Relaxed structures: P63/mmc Zn(10-10) on Pnnm Zr2Se(100)

9 cells of Zn(10-10) on 2 of Zr2Se(100), with [2-42-3] along [001]; the film is strained by +2.4% and +0.0% in the plane and −0.8% along its normal. The learned potential PET-MAD placed the film on the substrate, for up to three pairs of terminations. DFT then relaxed up to 6 Å on each side of the interface, with the rest of the substrate held and the rest of the film rigid, and the same atoms of each slab alone.

The interface (Se24Zn108Zr48), relaxed in r2SCAN+rVV10:
180
Lattice="-7.2359 0 0 -3.618 -15.8186 0 0 0 40.32" pbc="T T F"
Se -5.428 -6.707 7.285
Se -1.81 -6.707 7.285
Se -9.046 -10.34 8.085
Se -5.428 -10.34 8.085
Zr -7.237 -4.875 8.156
Zr -3.619 -4.875 8.156
Zr -7.237 -8.323 8.641
Zr -3.619 -8.323 8.641
Zr -7.241 -1.181 9.073
Zr -3.623 -1.181 9.073
Zr -9.046 -14.548 9.43
Zr -5.428 -14.548 9.43
Se -5.429 -3.284 9.432
Se -1.811 -3.284 9.432
Zr -7.237 -11.819 9.517
Zr -3.619 -11.819 9.517
Zr -5.428 -6.189 10.107
Zr -1.81 -6.189 10.107
Zr -9.048 -9.669 10.863
Zr -5.43 -9.669 10.863
Se -9.046 -12.539 11.428
Se -5.428 -12.539 11.428
Zr -7.24 -3.909 11.475
Zr -3.622 -3.909 11.475
Zr -5.427 -1.26 11.509
Zr -1.809 -1.26 11.509
Zr -7.235 -14.601 11.955
Zr -3.617 -14.601 11.955
Zr -7.239 -7.528 12.342
Zr -3.622 -7.528 12.342
Se -5.43 -5.502 12.786
Se -1.812 -5.502 12.786
Zr -7.236 -11.129 12.992
Zr -3.618 -11.129 12.992
Se -7.236 -1.264 13.566
Se -3.618 -1.264 13.566
Se -9.045 -9.173 13.668
Se -5.427 -9.173 13.668
Zr -5.427 -3.22 14.242
Zr -1.809 -3.22 14.242
Se -7.248 -13.427 14.402
Se -3.606 -13.428 14.401
Zr -9.046 -15.44 14.839
Zr -5.426 -15.431 14.827
Zr -5.391 -6.671 15.206
Zr -1.801 -6.718 15.273
Zr -5.425 -11.833 15.735
Zr -9.059 -11.79 15.754
Zr -7.198 -9.183 15.768
Zr -3.651 -9.168 15.793
Se -7.228 -4.635 15.845
Se -3.613 -4.623 15.833
Zr -7.239 -1.763 16.301
Zr -3.62 -1.76 16.282
Zr -7.257 -14.051 17.078
Zr -3.629 -14.054 17.067
Se -7.192 -11.224 17.691
Se -3.661 -11.256 17.751
Zr -7.087 -6.802 17.765
Zr -1.827 -3.997 17.829
Zr -3.601 -6.715 17.862
Zr -5.416 -4.087 17.881
Zr -9.021 -9.309 18.375
Zr -5.453 -0.378 18.4
Zr -1.815 -0.405 18.455
Zr -5.303 -9.337 18.937
Se -7.204 -2.372 19.041
Se -3.655 -2.337 18.998
Zr -5.546 -12.702 19.27
Zr -9.021 -12.609 19.288
Se -7.281 -14.751 19.794
Se -3.63 -14.638 19.787
Zn -7.842 -5.365 19.984
Zn -5.424 -6.413 20.059
Zn -3.243 -5.031 20.237
Zn -7.528 -7.954 20.515
Zn -3.049 -7.733 20.496
Zn -7.518 -10.493 20.61
Zn -2.914 -10.251 20.873
Zn -1.494 -3.507 21.416
Zn -5.178 -11.228 21.521
Zn -7.287 -12.82 21.618
Zn -6.42 -1.867 21.66
Zn -5.178 -8.72 21.793
Zn -6.197 -4.489 21.855
Zn -4.009 -2.841 21.917
Zn -9.765 -12.444 22.041
Zn -1.881 -0.969 22.049
Zn -4.815 -13.918 22.057
Zn -4.461 -0.336 22.308
Zn -1.685 -6.37 22.398
Zn -4.269 -6.117 22.549
Zn -8.832 -8.968 22.92
Zn -6.667 -7.262 23.23
Zn -10.467 -15.79 23.399
Zn -3.786 -10.608 23.512
Zn -8.294 -13.992 23.599
Zn -2.699 -4.353 23.644
Zn -7.807 -2.598 23.687
Zn -6.066 -12.33 23.785
Zn -6.462 -9.795 24.028
Zn -5.809 -15.185 24.088
Zn -8.536 -11.395 24.159
Zn -4.232 -8.137 24.186
Zn -7.428 -5.096 24.224
Zn -5.293 -3.446 24.195
Zn -3.481 -13.292 24.258
Zn -3.307 -1.712 24.287
Zn -8.083 -8.124 25.487
Zn -8.778 -15.45 25.64
Zn -2.772 -9.918 25.737
Zn -5.885 -6.638 25.704
Zn -7.118 -1.298 25.717
Zn -6.86 -13.595 25.83
Zn -4.764 -11.754 25.834
Zn -3.882 -4.976 25.769
Zn -1.834 -3.197 25.825
Zn -4.157 -14.484 26.486
Zn -9.383 -12.726 26.486
Zn -7.374 -10.969 26.486
Zn -5.364 -9.211 26.486
Zn -3.354 -7.454 26.486
Zn -1.344 -5.696 26.486
Zn -6.569 -3.938 26.486
Zn -4.559 -2.181 26.486
Zn -2.55 -0.423 26.486
Zn -7.775 -14.484 27.991
Zn -5.766 -12.726 27.991
Zn -3.756 -10.969 27.991
Zn -8.982 -9.211 27.991
Zn -6.971 -7.454 27.991
Zn -4.962 -5.696 27.991
Zn -2.952 -3.938 27.991
Zn -0.942 -2.181 27.991
Zn -6.168 -0.423 27.991
Zn -5.163 -15.361 28.659
Zn -3.153 -13.603 28.659
Zn -8.379 -11.846 28.659
Zn -6.369 -10.088 28.659
Zn -4.359 -8.331 28.659
Zn -2.349 -6.573 28.659
Zn -7.575 -4.815 28.659
Zn -5.565 -3.058 28.659
Zn -3.555 -1.3 28.659
Zn -8.777 -15.365 30.336
Zn -6.767 -13.608 30.336
Zn -4.757 -11.85 30.336
Zn -2.747 -10.092 30.336
Zn -7.973 -8.335 30.336
Zn -5.963 -6.577 30.336
Zn -3.953 -4.819 30.336
Zn -1.943 -3.062 30.336
Zn -7.169 -1.304 30.336
Zn -4.154 -14.49 30.857
Zn -9.38 -12.732 30.857
Zn -7.37 -10.975 30.857
Zn -5.361 -9.217 30.857
Zn -3.351 -7.459 30.857
Zn -1.341 -5.702 30.857
Zn -6.566 -3.944 30.857
Zn -4.556 -2.187 30.857
Zn -2.547 -0.429 30.857
Zn -7.764 -14.495 32.756
Zn -5.754 -12.737 32.756
Zn -3.744 -10.979 32.756
Zn -8.97 -9.222 32.756
Zn -6.96 -7.464 32.756
Zn -4.95 -5.707 32.756
Zn -2.94 -3.949 32.756
Zn -0.93 -2.191 32.756
Zn -6.156 -0.434 32.756
Zn -5.151 -15.373 33.139
Zn -3.141 -13.616 33.139
Zn -8.367 -11.858 33.139
Zn -6.357 -10.101 33.139
Zn -4.347 -8.343 33.139
Zn -2.337 -6.585 33.139
Zn -7.563 -4.828 33.139
Zn -5.553 -3.07 33.139
Zn -3.543 -1.312 33.139

The strained slab of P63/mmc Zn(10-10) alone (Zn108), relaxed in r2SCAN+rVV10:
108
Lattice="-7.2359 0 0 -3.618 -15.8186 0 0 0 25.6" pbc="T T F"
Zn -8.559 -15.572 6.98
Zn -6.549 -13.814 6.982
Zn -4.538 -12.057 6.982
Zn -2.529 -10.299 6.982
Zn -7.755 -8.542 6.981
Zn -5.744 -6.785 6.982
Zn -3.734 -5.027 6.981
Zn -1.725 -3.27 6.981
Zn -6.951 -1.511 6.98
Zn -3.986 -14.651 7.067
Zn -9.211 -12.893 7.067
Zn -7.202 -11.136 7.066
Zn -5.191 -9.378 7.066
Zn -3.181 -7.621 7.066
Zn -8.407 -5.863 7.066
Zn -6.398 -4.105 7.066
Zn -4.388 -2.347 7.067
Zn -2.378 -0.59 7.067
Zn -8.076 -14.116 9.206
Zn -6.068 -12.355 9.207
Zn -4.058 -10.599 9.206
Zn -2.048 -8.842 9.206
Zn -7.274 -7.084 9.205
Zn -5.263 -5.327 9.205
Zn -3.254 -3.569 9.205
Zn -1.242 -1.813 9.204
Zn -6.469 -0.054 9.205
Zn -5.387 -15.067 9.547
Zn -3.377 -13.31 9.547
Zn -8.604 -11.552 9.548
Zn -6.595 -9.793 9.546
Zn -4.584 -8.036 9.549
Zn -2.574 -6.279 9.547
Zn -7.8 -4.521 9.549
Zn -5.79 -2.763 9.547
Zn -3.779 -1.006 9.549
Zn -8.723 -15.394 11.333
Zn -6.711 -13.639 11.333
Zn -4.7 -11.882 11.333
Zn -2.693 -10.122 11.333
Zn -7.917 -8.366 11.333
Zn -5.911 -6.605 11.333
Zn -3.897 -4.851 11.333
Zn -1.891 -3.089 11.333
Zn -7.114 -1.335 11.333
Zn -4.135 -14.477 11.975
Zn -9.361 -12.719 11.975
Zn -7.351 -10.962 11.975
Zn -5.341 -9.204 11.975
Zn -3.331 -7.446 11.975
Zn -1.321 -5.689 11.975
Zn -6.547 -3.931 11.975
Zn -4.537 -2.173 11.975
Zn -2.527 -0.416 11.975
Zn -7.753 -14.477 13.48
Zn -5.743 -12.719 13.48
Zn -3.733 -10.962 13.48
Zn -8.959 -9.204 13.48
Zn -6.949 -7.446 13.48
Zn -4.939 -5.689 13.48
Zn -2.929 -3.931 13.48
Zn -0.919 -2.173 13.48
Zn -6.145 -0.416 13.48
Zn -5.141 -15.354 14.148
Zn -3.131 -13.596 14.148
Zn -8.357 -11.838 14.148
Zn -6.347 -10.081 14.148
Zn -4.337 -8.323 14.148
Zn -2.327 -6.566 14.148
Zn -7.553 -4.808 14.148
Zn -5.543 -3.05 14.148
Zn -3.533 -1.293 14.148
Zn -8.755 -15.358 15.825
Zn -6.745 -13.6 15.825
Zn -4.735 -11.843 15.825
Zn -2.725 -10.085 15.825
Zn -7.951 -8.328 15.825
Zn -5.941 -6.57 15.825
Zn -3.931 -4.812 15.825
Zn -1.921 -3.055 15.825
Zn -7.147 -1.297 15.825
Zn -4.132 -14.483 16.345
Zn -9.358 -12.725 16.345
Zn -7.348 -10.967 16.345
Zn -5.338 -9.21 16.345
Zn -3.328 -7.452 16.345
Zn -1.318 -5.694 16.345
Zn -6.544 -3.937 16.345
Zn -4.534 -2.179 16.345
Zn -2.524 -0.422 16.345
Zn -7.741 -14.487 18.244
Zn -5.731 -12.73 18.244
Zn -3.722 -10.972 18.244
Zn -8.947 -9.214 18.244
Zn -6.938 -7.457 18.244
Zn -4.928 -5.699 18.244
Zn -2.917 -3.942 18.244
Zn -0.908 -2.184 18.244
Zn -6.133 -0.426 18.244
Zn -5.128 -15.366 18.627
Zn -3.118 -13.609 18.627
Zn -8.344 -11.851 18.627
Zn -6.334 -10.093 18.627
Zn -4.324 -8.336 18.627
Zn -2.314 -6.578 18.627
Zn -7.54 -4.821 18.627
Zn -5.53 -3.063 18.627
Zn -3.52 -1.305 18.627
